Relaxed structures from a DFT study of TiBr4 adsorbed on hydroxylated monoclinic ZrO2(-111), with 4.5 bridging OH per nm²

They can include metastable forms and reference structures, such as a clean host or a free molecule. Learned potentials proposed many of the starting structures, and made any amorphous part.

A slab (Br4H12O78TiZr36), relaxed in r2SCAN+rVV10 with the first 45 atoms held:
131
Lattice="11.9703 0 0 -4.9808 11.1149 0 0 0 31" pbc="T T F"
H 0.136 2.003 5.001
H 6.455 5.707 5.001
H 0.808 9.414 5
H 7.439 2.711 5.131
H 1.79 6.416 5.131
H -3.862 10.115 5.135
O -0.314 2.757 5.399
O 6.005 6.461 5.4
O 0.357 10.167 5.4
O 7.946 3.331 5.665
O 2.297 7.037 5.664
O -3.355 10.739 5.665
O 10.665 0.424 6.316
O 5.014 4.129 6.315
O -0.636 7.834 6.316
O 4.149 0.677 6.63
O 8.146 0.699 6.563
Zr 9.684 2.355 6.648
O -1.501 4.382 6.631
O 2.496 4.404 6.561
Zr 4.033 6.059 6.648
O -3.155 8.109 6.562
O 4.819 8.087 6.63
Zr -1.617 9.764 6.647
Zr 3.741 2.632 7.046
Zr -1.91 6.337 7.046
Zr 4.411 10.042 7.046
Zr 6.226 0.108 7.101
Zr 0.575 3.813 7.1
Zr 6.894 7.518 7.101
O 1.75 2.014 7.175
O 8.07 5.719 7.178
O 2.42 9.424 7.178
Zr 0.501 0.4 7.405
Zr 6.821 4.106 7.405
Zr 1.17 7.811 7.405
O 5.89 2.14 7.743
O 0.24 5.845 7.743
O 6.559 9.55 7.743
O -0.659 2.231 8.026
O 5.661 5.936 8.027
O 0.011 9.641 8.027
O 8.57 3.07 8.241
O 2.919 6.775 8.241
O -2.731 10.48 8.24
O 3.804 3.021 8.994
O -1.847 6.734 8.971
O 4.464 10.412 8.986
O 6.685 0.182 9.327
O 1.042 3.9 9.315
O 7.338 7.61 9.308
O 0.246 0.322 9.543
O 6.554 4.02 9.544
O 0.922 7.723 9.549
Zr -0.093 5.733 9.835
Zr 6.23 9.448 9.841
Zr 5.552 2.035 9.871
O 4.247 0.465 10.006
O -1.406 4.17 9.991
O 4.913 7.874 10.058
Zr -0.28 2.345 10.163
Zr 8.618 3.558 10.247
Zr 6.045 6.04 10.168
Zr 0.395 9.741 10.183
Zr 2.975 7.252 10.282
Zr -2.677 10.977 10.256
O 9.74 1.725 10.406
O 4.096 5.438 10.445
O -1.553 9.144 10.422
Zr 8.421 0.161 10.579
Zr 2.796 3.852 10.591
Zr -2.88 7.579 10.557
O 8.101 5.59 10.845
O 1.786 1.889 10.893
O 2.471 9.252 10.92
O 7.305 1.997 11.097
O 1.652 5.69 11.106
O -3.997 9.415 11.093
O -1.151 6.575 11.4
O 5.212 10.311 11.429
O 4.541 2.888 11.485
O -0.22 2.84 12.173
O 6.096 6.504 12.209
O 0.462 10.279 12.186
O 8.977 3.66 12.37
O -2.304 11.071 12.384
O 3.357 7.295 12.576
O 8.083 0.054 12.672
O 2.517 3.817 12.708
O -3.201 7.472 12.655
Zr 1.5 1.797 13.032
Zr 7.874 5.464 12.998
O 0.886 7.595 13.055
Zr 2.188 9.198 13.06
O 0.277 0.189 13.242
O 6.546 3.893 13.203
Zr 7.733 2.091 13.303
Zr 1.974 5.777 13.282
Zr -1.1 6.982 13.335
Zr -3.489 9.519 13.304
Zr 5.252 10.729 13.356
Zr 4.595 3.252 13.486
O 5.79 1.5 13.748
O 9.818 1.543 13.735
O 0.108 5.183 13.678
Zr -1.372 3.552 13.772
Zr 5.161 7.43 13.797
O -1.463 8.939 13.772
O 6.515 8.957 13.774
Zr -0.676 10.976 13.772
O 3.304 1.765 14.1
O -2.327 5.465 14.098
O 4.012 9.218 14.113
O 3.867 5.244 14.391
O 6.874 6.337 14.628
O 0.34 2.576 14.694
O 1.049 10.021 14.721
O 8.633 3.137 14.982
O -2.626 10.562 15.015
H 0.845 3.011 15.408
H 1.928 0.189 15.458
H 8.157 3.812 15.479
H 1.011 9.437 15.488
H 6.863 6.08 15.553
Br 1.676 6.921 15.945
O 4.737 7.09 15.888
Br 5.593 3.657 16.349
Ti 3.803 5.401 16.317
H 4.706 7.769 16.571
Br 2.166 3.687 17.009
Br 4.19 6.108 18.62

A slab (Br4H12O78TiZr36), relaxed in r2SCAN+rVV10 with the first 45 atoms held:
131
Lattice="11.9703 0 0 -4.9808 11.1149 0 0 0 31" pbc="T T F"
H 0.136 2.003 5.001
H 6.455 5.707 5.001
H 0.808 9.414 5
H 7.439 2.711 5.131
H 1.79 6.416 5.131
H -3.862 10.115 5.135
O -0.314 2.757 5.399
O 6.005 6.461 5.4
O 0.357 10.167 5.4
O 7.946 3.331 5.665
O 2.297 7.037 5.664
O -3.355 10.739 5.665
O 10.665 0.424 6.316
O 5.014 4.129 6.315
O -0.636 7.834 6.316
O 4.149 0.677 6.63
O 8.146 0.699 6.563
Zr 9.684 2.355 6.648
O -1.501 4.382 6.631
O 2.496 4.404 6.561
Zr 4.033 6.059 6.648
O -3.155 8.109 6.562
O 4.819 8.087 6.63
Zr -1.617 9.764 6.647
Zr 3.741 2.632 7.046
Zr -1.91 6.337 7.046
Zr 4.411 10.042 7.046
Zr 6.226 0.108 7.101
Zr 0.575 3.813 7.1
Zr 6.894 7.518 7.101
O 1.75 2.014 7.175
O 8.07 5.719 7.178
O 2.42 9.424 7.178
Zr 0.501 0.4 7.405
Zr 6.821 4.106 7.405
Zr 1.17 7.811 7.405
O 5.89 2.14 7.743
O 0.24 5.845 7.743
O 6.559 9.55 7.743
O -0.659 2.231 8.026
O 5.661 5.936 8.027
O 0.011 9.641 8.027
O 8.57 3.07 8.241
O 2.919 6.775 8.241
O -2.731 10.48 8.24
O 3.801 3.018 8.975
O -1.862 6.704 8.986
O 4.469 10.427 9
O 6.693 0.191 9.317
O 1.018 3.9 9.303
O 7.353 7.591 9.329
O 0.235 0.314 9.541
O 6.572 4.018 9.546
O 0.916 7.733 9.545
Zr 5.565 2.026 9.838
Zr -0.094 5.738 9.838
Zr 6.22 9.447 9.868
O 4.247 0.467 10.005
O 4.919 7.877 10.023
O -1.409 4.166 10.064
Zr -0.273 2.334 10.159
Zr 6.041 6.034 10.176
Zr 0.39 9.754 10.165
Zr -2.682 10.967 10.248
Zr 8.621 3.531 10.288
Zr 2.97 7.267 10.257
O 9.747 1.725 10.433
O 4.093 5.438 10.401
O -1.565 9.136 10.402
Zr 8.44 0.154 10.605
Zr 2.773 3.873 10.556
Zr -2.88 7.573 10.583
O 1.783 1.883 10.844
O 8.112 5.532 10.93
O 2.463 9.3 10.899
O 7.294 1.984 11.112
O 1.649 5.699 11.085
O -4.001 9.41 11.102
O 4.538 2.909 11.407
O -1.113 6.615 11.419
O 5.228 10.314 11.492
O -0.228 2.793 12.196
O 6.091 6.523 12.198
O 0.452 10.239 12.174
O 3.331 7.335 12.373
O -2.322 11.072 12.373
O 8.988 3.551 12.568
O 2.447 3.757 12.649
O 8.183 0.112 12.736
O -3.231 7.464 12.675
Zr 1.556 1.763 13.001
Zr 2.167 9.184 13.026
Zr 7.83 5.475 13.058
O 0.239 0.183 13.239
O 0.939 7.584 13.245
Zr 4.554 3.263 13.346
O 6.565 3.871 13.307
Zr 2.151 5.8 13.302
Zr -1.073 7.005 13.349
Zr -3.553 9.499 13.313
Zr 7.657 2.047 13.371
Zr 5.286 10.659 13.477
O 5.743 1.464 13.687
O 0.178 5.227 13.721
O -1.48 8.939 13.726
Zr -1.161 3.684 13.782
O 4.177 5.226 13.769
Zr 4.969 7.245 13.784
O 6.484 8.921 13.834
Zr -0.699 10.959 13.774
O 4 9.133 14.024
O 3.319 1.762 14.108
O -2.332 5.492 14.072
O 9.675 1.56 14.392
O 0.547 2.629 14.624
O 6.697 6.288 14.749
O 1.002 9.972 14.69
O 3.018 6.856 15.009
O -2.648 10.531 14.993
H 1.522 10.347 15.426
H 1.85 0.08 15.501
H 0.467 2.211 15.494
O 7.709 2.413 15.517
H 7.178 6.737 15.451
H 2.591 7.589 15.467
H 7.01 2.726 16.099
Ti 9.295 1.601 16.35
Br -1.446 3.868 16.525
Br 11.48 0.363 16.701
Br 3.267 10.517 16.751
Br 8.465 2.272 18.548

A slab (Br4H12O78TiZr36), relaxed in r2SCAN+rVV10 with the first 45 atoms held:
131
Lattice="11.9703 0 0 -4.9808 11.1149 0 0 0 31" pbc="T T F"
H 0.136 2.003 5.001
H 6.455 5.707 5.001
H 0.808 9.414 5
H 7.439 2.711 5.131
H 1.79 6.416 5.131
H -3.862 10.115 5.135
O -0.314 2.757 5.399
O 6.005 6.461 5.4
O 0.357 10.167 5.4
O 7.946 3.331 5.665
O 2.297 7.037 5.664
O -3.355 10.739 5.665
O 10.665 0.424 6.316
O 5.014 4.129 6.315
O -0.636 7.834 6.316
O 4.149 0.677 6.63
O 8.146 0.699 6.563
Zr 9.684 2.355 6.648
O -1.501 4.382 6.631
O 2.496 4.404 6.561
Zr 4.033 6.059 6.648
O -3.155 8.109 6.562
O 4.819 8.087 6.63
Zr -1.617 9.764 6.647
Zr 3.741 2.632 7.046
Zr -1.91 6.337 7.046
Zr 4.411 10.042 7.046
Zr 6.226 0.108 7.101
Zr 0.575 3.813 7.1
Zr 6.894 7.518 7.101
O 1.75 2.014 7.175
O 8.07 5.719 7.178
O 2.42 9.424 7.178
Zr 0.501 0.4 7.405
Zr 6.821 4.106 7.405
Zr 1.17 7.811 7.405
O 5.89 2.14 7.743
O 0.24 5.845 7.743
O 6.559 9.55 7.743
O -0.659 2.231 8.026
O 5.661 5.936 8.027
O 0.011 9.641 8.027
O 8.57 3.07 8.241
O 2.919 6.775 8.241
O -2.731 10.48 8.24
O 3.789 3.022 9
O -1.861 6.702 8.98
O 4.467 10.414 8.983
O 6.678 0.184 9.32
O 1.049 3.897 9.335
O 7.339 7.599 9.305
O 6.555 4.019 9.541
O 0.915 7.715 9.55
O 0.262 0.332 9.554
Zr -0.084 5.728 9.845
Zr 6.229 9.441 9.838
Zr 5.547 2.037 9.864
O 4.247 0.459 10.024
O -1.4 4.175 10.039
O 4.916 7.876 10.055
Zr -0.266 2.349 10.174
Zr 8.618 3.552 10.247
Zr 6.038 6.038 10.163
Zr 0.385 9.739 10.164
Zr 2.968 7.248 10.284
Zr -2.676 10.969 10.264
O 9.742 1.729 10.397
O 4.094 5.431 10.41
O -1.574 9.143 10.382
Zr 8.422 0.162 10.566
Zr 2.826 3.854 10.645
Zr -2.881 7.573 10.561
O 1.812 1.902 10.947
O 8.08 5.578 10.874
O 2.445 9.265 10.899
O 7.31 1.993 11.09
O 1.643 5.678 11.139
O -4.011 9.394 11.094
O -1.109 6.665 11.402
O 5.216 10.323 11.421
O 4.544 2.863 11.469
O -0.223 2.763 12.194
O 6.028 6.466 12.222
O 0.415 10.166 12.199
O 8.974 3.65 12.385
O -2.335 11.005 12.388
O 3.289 7.304 12.45
O 8.076 0.042 12.657
O -3.238 7.429 12.662
O 2.685 3.9 12.868
Zr 7.823 5.44 13.02
Zr 2.163 9.187 13.042
Zr 1.487 1.744 13.058
O 6.548 3.825 13.221
O 0.27 0.171 13.293
Zr 7.759 2.058 13.301
Zr -3.527 9.477 13.309
O 0.019 5.122 13.443
Zr 1.932 5.805 13.357
Zr -1.142 6.925 13.357
Zr 5.239 10.705 13.352
Zr 4.655 3.061 13.524
O 0.893 7.57 13.463
O 5.802 1.394 13.715
O 9.82 1.525 13.736
O 6.483 8.943 13.733
Zr -1.384 3.534 13.772
Zr 5.091 7.428 13.787
O -1.501 8.886 13.776
Zr -0.71 10.855 13.809
O 3.29 1.629 14.097
O -2.378 5.45 14.143
O 3.968 9.208 14.067
O 6.702 6.232 14.624
O 0.359 2.571 14.722
O 1.06 10.008 14.74
O 3.485 6.359 14.775
O 8.603 3.088 15.002
O -2.665 10.467 15.042
H 0.844 3.097 15.378
H 1.883 0.094 15.48
H 8.111 3.757 15.492
H 1.156 9.398 15.489
H 6.752 6.088 15.574
Br 4.78 3.904 16.101
Br 1.117 5.217 16.257
Ti 3.208 6.631 16.605
Br 5.369 7.928 16.72
O 2.189 8.132 16.694
H 2.108 8.524 17.574
Br 3.384 5.942 18.896
